Relaxed crystal structures

ZnScCrS4 (Imma), relaxed in r2SCAN:
{"group": "Imma", "cell": {"a": 7.264, "b": 7.238, "c": 10.244}, "sites": [["Zn", "4e", 0, 0.25, 0.6219], ["Sc", "4a", 0, 0, 0], ["Cr", "4c", 0.25, 0.25, 0.25], ["S", "8h", 0, 0.0221, 0.2501], ["S", "8i", 0.2442, 0.25, 0.0129]]}

Mg2Cr3SbS8 (R-3m), relaxed in r2SCAN:
{"group": "R-3m", "cell": {"a": 7.271, "c": 18.456}, "sites": [["Mg", "6c", 0, 0, 0.3732], ["Sb", "3a", 0, 0, 0], ["Cr", "9d", 0.5, 0, 0.5], ["S", "6c", 0, 0, 0.2372], ["S", "18h", 0.1583, 0.8417, 0.0963]]}
